Relaxed point defects in La2Zr2O7 (Fd-3m)

Each is one defect in a periodic cell, named by the atoms that it adds and removes. Nearby atoms may have rearranged, and its site needn't be the most stable one. Unless it was free, the lattice is the bulk crystal's, which may come from another functional.

One O vacancy (La16O55Zr16), relaxed in r2SCAN:
87
Lattice="0 10.8142 0 -10.8142 0 0 -10.8142 10.8142 10.8142" pbc="T T T"
La -10.825 0.014 0.014
Zr -0.026 5.405 0.001
Zr -8.102 8.131 0.008
La -2.689 8.105 0.009
Zr -2.801 2.653 0.051
O -1.35 4.033 0.854
O -6.774 9.598 0.913
O -9.463 4.533 1.334
O -4.023 9.773 1.315
O -9.417 1.352 1.352
O -1.775 1.352 1.352
O -4.023 3.745 1.388
O -11.703 6.759 1.352
O -7.205 6.759 1.352
O -4.055 6.759 1.352
O -9.463 8.985 1.37
O -6.774 3.92 1.791
O -12.164 9.485 1.849
La -10.825 2.69 2.69
Zr -5.328 2.731 2.731
La -13.503 5.413 2.695
Zr -8.102 5.386 2.695
Zr -10.84 8.113 2.703
La -5.387 8.117 2.705
Zr -2.801 10.865 2.653
La -8.229 10.737 2.781
O -9.45 6.739 3.559
O -4.023 12.202 3.745
O -6.774 12.605 3.92
O -12.141 4.05 4.05
O -8.983 4.04 4.04
O -6.75 6.244 4.049
O -14.423 9.478 4.039
O -12.164 11.668 4.033
O -4.455 4.063 4.063
O -12.155 7.229 4.067
O -9.921 9.441 4.077
O -6.769 9.439 4.079
O -14.874 6.774 4.519
O -9.463 12.148 4.533
Zr -16.203 5.408 5.408
La -10.81 5.399 5.399
Zr -13.521 8.12 5.398
La -8.098 8.096 5.422
La -16.202 10.813 5.4
Zr -10.84 10.815 5.405
La -13.503 13.509 5.413
Zr -8.102 13.51 5.386
O -6.75 14.864 6.244
O -12.155 9.451 6.289
O -14.874 8.999 6.743
O -9.45 14.373 6.739
O -17.092 6.759 6.759
O -12.669 6.759 6.759
O -9.468 6.759 6.759
O -9.45 9.959 6.779
O -14.869 12.166 6.759
O -11.703 12.166 6.759
O -7.205 12.166 6.759
O -14.874 15.333 6.774
O -12.155 14.881 7.229
O -17.564 9.468 7.274
Zr -16.203 8.11 8.11
La -10.81 8.118 8.118
Zr -18.916 10.822 8.131
La -13.503 10.823 8.105
La -16.202 13.519 8.117
Zr -10.84 13.517 8.113
Zr -13.521 16.212 8.12
La -8.098 16.236 8.096
O -9.463 12.184 8.985
O -14.874 17.558 8.999
O -17.584 14.893 9.439
O -9.921 14.891 9.441
O -19.797 9.478 9.478
O -15.269 9.455 9.455
O -12.141 9.468 9.468
O -12.164 12.663 9.485
O -14.423 14.853 9.478
O -12.155 17.103 9.451
O -17.564 18.088 9.468
O -17.588 11.727 9.598
O -14.837 12.13 9.773
O -20.264 17.593 9.959
La -19.043 13.595 10.737
Zr -16.143 10.787 10.787
La -16.202 16.214 10.813
